Relaxed surfaces of K2GeTe4 (P21/c)

Miller indices refer to the conventional cell with roughly a = 12.8 Å, b = 8.6 Å, c = 10.0 Å, beta = 104.1°. A slab's termination, or an adsorbate's site, needn't be the most stable one. Unless it was free, the lattice is the bulk crystal's, which may come from another functional.

A (012) slab (12 Ge, 24 K and 48 Te atoms), relaxed in r2SCAN with the first 32 atoms held:
84
Lattice="12.8259 0 0 2.4459 19.8368 0 0 0 29.0095" pbc="T T F"
Te 7.802 10.059 12.016
Te 10.117 13.805 12.19
Te 2.709 16.35 12.584
Ge 9.628 16.268 12.664
Te 2.578 0.259 12.758
Te 10.195 6.504 12.822
K 11.534 10.406 12.968
K 6.421 0.446 13.217
Te 1.486 8.098 13.52
Ge 8.405 8.073 13.632
Te 11.418 17.775 13.583
Te 7.224 16.576 13.764
Te 6.001 6.972 13.941
K 2.736 4.806 14.283
Te 6.579 4.317 14.362
K 12.895 14.534 14.448
K 10.311 3.323 14.561
Te 3.801 13.54 14.647
K 7.644 13.051 14.727
Te 4.379 10.884 15.068
Te 3.156 1.281 15.245
Te 11.788 0.081 15.427
Ge 1.975 9.784 15.377
Te 8.894 9.759 15.489
K 3.959 17.411 15.793
K 11.672 7.451 16.041
Te 13.011 11.353 16.187
Ge 0.752 1.589 16.345
Te 7.802 17.598 16.251
Te 7.671 1.507 16.426
Te 13.089 4.052 16.819
Te 2.578 7.798 16.994
Te 10.07 6.05 8.124
Te 8.212 2.667 8.351
K 11.784 2.382 8.592
Te 12.845 18.736 8.624
Ge 9.903 8.298 9.064
Ge 8.406 0.215 9.261
Te 1.76 0.422 9.29
Te 11.589 10.052 9.401
K 8.585 12.413 9.434
Te 7.401 8.903 9.533
Te 8.422 19.193 9.596
Te 3.751 5.969 9.791
Te 9.085 16.568 10.09
K 13.118 6.765 10.318
K 12.75 15.638 10.509
K 5.385 16.984 10.502
K 7.294 5.512 10.657
Te 5.531 13.487 10.829
Te 8.874 2.172 11.026
Ge 2.04 2.22 11.091
Te 4.221 3.66 11.171
Te 14.185 12.45 11.28
K 3.936 9.961 11.535
Te 12.818 3.561 11.776
K 14.331 19.675 11.8
Ge 3.327 13.857 12.046
Ge 7.053 4 16.964
Te 10.388 14.296 17.233
K 11.321 18.019 17.21
K 6.444 7.896 17.474
Te 9.021 5.407 17.729
Te 6.159 14.196 17.838
Ge 8.34 15.637 17.919
Te 14.332 15.684 17.984
Te 4.849 4.37 18.18
K 3.086 12.345 18.353
K 4.995 0.873 18.508
K 10.456 2.219 18.5
K 10.088 11.092 18.691
Te 1.295 1.288 18.92
Te 6.629 11.888 19.219
Te 4.404 18.501 19.414
Te 2.979 8.953 19.477
K 1.795 5.444 19.576
Te 11.617 7.805 19.608
Te 8.62 17.435 19.72
Ge 14.8 17.642 19.749
Ge 13.303 9.559 19.946
K 11.422 15.475 20.417
Te 12.807 18.957 20.386
Te 2.168 15.19 20.658
Te 13.136 11.807 20.886

A (001) slab (8 Ge, 16 K and 32 Te atoms), relaxed in r2SCAN with the first 36 atoms held:
56
Lattice="8.6471 0 0 0 12.8259 0 0 0 35.6759" pbc="T T F"
Te 3.118 0.96 12.528
Te 6.305 10.893 12.513
Ge 3.15 6.867 12.638
Te 1.386 5.077 12.701
Ge 5.497 0.471 13.321
Te 7.261 2.261 13.259
Te 5.529 6.378 13.431
Te 2.342 9.271 13.446
K 0.621 12.536 14.806
K 3.788 3.6 15.043
Te 0.233 8.693 15.114
Te 4.557 12.694 15.704
K 8.111 4.96 15.774
K 4.944 8.851 16.012
Te 1.206 2.183 17.386
Te 6.666 12.116 17.371
Ge 1.173 8.09 17.497
Te 2.938 6.299 17.559
Te 5.709 3.484 18.117
Ge 7.474 1.694 18.179
Te 7.441 7.601 18.29
Te 1.981 10.494 18.305
K 3.703 0.933 19.664
K 0.536 4.823 19.901
Te 4.09 9.916 19.972
Te 8.414 1.091 20.562
K 4.859 6.183 20.633
K 8.026 10.074 20.87
Te 6.305 0.513 22.23
Te 3.118 3.406 22.245
Te 1.386 7.522 22.417
Ge 3.15 9.313 22.355
Ge 5.497 2.917 23.038
Te 7.261 4.707 22.975
Te 5.529 8.824 23.148
Te 2.342 11.716 23.163
Te 2.732 3.238 8.281
Te 7.285 4.838 8.682
Ge 1.079 4.978 8.71
Te 1.785 7.483 8.651
Te 7.229 11.231 9.965
K 0.088 1.703 10.116
Te 4.044 7.324 10.193
K 3.634 11.03 10.267
K 4.761 3.792 11.088
K 7.899 7.685 11.14
K 0.749 2.099 24.536
K 3.886 5.991 24.588
K 5.013 11.58 25.409
Te 4.603 2.46 25.483
K 8.559 8.08 25.559
Te 1.418 11.379 25.711
Te 6.862 2.301 27.025
Ge 7.568 4.805 26.966
Te 1.362 4.945 26.993
Te 5.916 6.546 27.395
